Relaxed surfaces of Li2SnTe3 (Cmc21)

Miller indices refer to the conventional cell with roughly a = 13.5 Å, b = 7.8 Å, c = 7.4 Å. A slab's termination, or an adsorbate's site, needn't be the most stable one. Unless it was free, the lattice is the bulk crystal's, which may come from another functional.

A (100) slab (8 Li, 4 Sn and 12 Te atoms), relaxed in r2SCAN+rVV10:
24
Lattice="7.3419 0 0 0 7.7645 0 0 0 25.6724" pbc="T T F"
Te 0.708 1.515 6.989
Te 4.379 6.249 6.989
Li 3.339 0.969 7.506
Li 7.01 6.796 7.506
Sn 0.02 2.539 9.379
Sn 3.691 5.226 9.379
Te 4.509 2.536 9.527
Te 0.838 5.228 9.527
Te 0.843 1.33 11.662
Te 4.514 6.434 11.662
Li 3.562 1.231 11.809
Li 7.233 6.534 11.809
Li 7.233 2.652 13.864
Li 3.562 5.113 13.864
Te 4.514 2.552 14.01
Te 0.843 5.213 14.01
Te 0.838 1.346 16.145
Te 4.509 6.419 16.145
Sn 3.691 1.344 16.294
Sn 0.02 6.421 16.294
Li 7.01 2.914 18.166
Li 3.339 4.851 18.166
Te 4.379 2.367 18.684
Te 0.708 5.397 18.684

A (010) slab (12 Li, 6 Sn and 18 Te atoms), relaxed in r2SCAN+rVV10:
36
Lattice="7.3419 0 0 0 13.5974 0 0 0 23.5233" pbc="T T F"
Te 4.512 6.799 6.858
Te 4.245 2.292 7.127
Te 4.245 11.306 7.127
Li 6.88 2.371 7.635
Li 6.88 11.226 7.635
Sn 6.909 6.799 7.944
Sn 3.694 0 8.429
Te 0.794 0 8.512
Te 0.926 4.55 8.452
Li 3.704 4.679 8.483
Li 3.704 8.918 8.483
Te 0.926 9.047 8.452
Te 4.548 4.533 11.099
Li 7.302 4.46 11.081
Te 4.548 9.065 11.099
Li 7.302 9.138 11.081
Sn 0.023 0 11.21
Te 4.519 0 11.16
Sn 3.694 6.799 12.314
Te 0.877 2.266 12.424
Li 3.631 2.339 12.443
Te 0.848 6.799 12.364
Te 0.877 11.332 12.424
Li 3.631 11.258 12.443
Li 0.033 2.12 15.04
Te 4.465 6.799 15.012
Li 0.033 11.478 15.04
Te 4.597 2.249 15.071
Sn 0.023 6.799 15.094
Te 4.597 11.349 15.071
Sn 3.238 0 15.579
Li 3.209 4.428 15.888
Li 3.209 9.17 15.888
Te 0.574 4.507 16.396
Te 0.574 9.09 16.396
Te 0.841 0 16.666

A (110) slab (8 Li, 4 Sn and 12 Te atoms), relaxed in r2SCAN+rVV10:
24
Lattice="7.3419 0 0 0 7.8291 0 0 0 25.6618" pbc="T T F"
Te 4.487 1.72 6.945
Te 0.718 6.656 7.03
Li 3.358 7.136 7.67
Sn 6.919 1.096 7.788
Li 7.184 5.334 9.323
Li 3.65 2.606 9.406
Te 0.898 2.788 9.398
Te 4.427 5.286 9.448
Te 0.853 6.717 11.646
Te 4.556 1.407 11.713
Li 7.303 1.569 11.708
Sn 3.71 6.662 11.669
Te 0.885 2.829 13.949
Li 3.632 2.667 13.954
Te 4.524 5.348 14.016
Sn 0.039 5.403 13.993
Te 0.756 6.779 16.214
Te 4.569 1.448 16.264
Li 7.321 1.63 16.256
Li 3.513 6.731 16.339
Sn 3.248 3.14 17.874
Li 7.029 4.929 17.992
Te 4.389 5.409 18.632
Te 0.816 2.516 18.717

A (201) slab (12 Li, 6 Sn and 18 Te atoms), relaxed in r2SCAN+rVV10 with the first 14 atoms held:
36
Lattice="7.7645 0 0 -3.8823 10.0063 0 0 0 28.9856" pbc="T T F"
Te -1.366 4.407 11.869
Sn 2.557 8.05 12.128
Te -2.518 8.654 12.688
Li 5.084 2.206 12.852
Te 2.516 2.892 13.504
Li -1.202 6.398 13.729
Te 1.366 7.1 14.363
Sn 1.325 0.737 14.623
Te 6.4 1.341 15.182
Li 2.681 4.9 15.347
Te 5.249 5.586 15.998
Li 1.202 9.091 16.223
Te -1.366 9.794 16.857
Sn -1.325 3.431 17.117
Te 5.516 3.525 7.664
Sn 3.859 1.212 7.913
Te -1.594 7.748 8.356
Li 1.019 8.057 8.942
Te 1.64 2.119 9.205
Sn 5.285 5.506 9.596
Li 6.733 2.234 9.861
Te 2.535 6.031 10.156
Li -1.654 9.683 10.328
Te 5.094 0.156 10.885
Li 1.315 3.85 11.313
Te 1.322 4.162 17.524
Li -2.695 7.515 17.939
Li 2.635 1.946 18.562
Te 2.504 8.243 18.684
Te 5.208 2.422 19.298
Sn 1.015 6.109 19.604
Li 7.142 0.672 20.188
Te -1.445 6.994 20.293
Li 4.777 4.777 20.617
Te 1.822 1.834 21.151
Te 2.128 4.513 21.685
